Relaxed surfaces of Hg3Te8Na16 (R3m)

Miller indices refer to the conventional cell with roughly a = 5.1 Å, c = 110.3 Å. A slab's termination, or an adsorbate's site, needn't be the most stable one. Unless it was free, the lattice is the bulk crystal's, which may come from another functional.

A (0001) slab (3 Hg, 16 Na and 8 Te atoms), relaxed in r2SCAN+rVV10 with the first 20 atoms held:
27
Lattice="5.1341 0 0 -2.5671 4.4463 0 0 0 49.9048" pbc="T T F"
Na 2.567 1.482 11.653
Te 0 2.964 12.677
Na 0 0 13.714
Na 0 2.964 15.807
Te 0 0 16.849
Na 2.567 1.482 17.884
Na 0 0 19.978
Te 2.567 1.482 21.02
Na 0 2.964 22.055
Na 2.567 1.482 24.149
Te 0 2.964 25.191
Na 0 0 26.225
Na 0 2.964 28.32
Te 0 0 29.362
Na 2.567 1.482 30.396
Na 0 0 32.49
Te 2.567 1.482 33.534
Na 0 2.964 34.559
Na 2.567 1.482 36.671
Te 0 2.964 37.718
Na 0 0 7.616
Te 2.567 1.482 8.487
Na 0 2.964 9.567
Na 0 0 38.759
Hg 0 2.964 41.134
Hg 0 0 41.894
Hg 2.567 1.482 42.867

A (0001) slab (3 Hg, 16 Na and 8 Te atoms), relaxed in r2SCAN+rVV10 with the first 20 atoms held:
27
Lattice="5.1341 0 0 -2.5671 4.4463 0 0 0 49.3774" pbc="T T F"
Te 2.567 1.482 11.668
Na 0 2.964 12.679
Na 2.567 1.482 14.806
Te 0 2.964 15.83
Na 0 0 16.867
Na 0 2.964 18.96
Te 0 0 20.003
Na 2.567 1.482 21.037
Na 0 0 23.131
Te 2.567 1.482 24.173
Na 0 2.964 25.208
Na 2.567 1.482 27.302
Te 0 2.964 28.344
Na 0 0 29.379
Na 0 2.964 31.473
Te 0 0 32.515
Na 2.567 1.482 33.55
Na 0 0 35.644
Te 2.567 1.482 36.687
Na 0 2.964 37.712
Hg 0 0 7.13
Hg 2.567 1.482 8.023
Hg 0 2.964 8.995
Na 0 0 10.598
Na 2.567 1.482 39.797
Te 0 2.964 40.877
Na 0 0 41.748
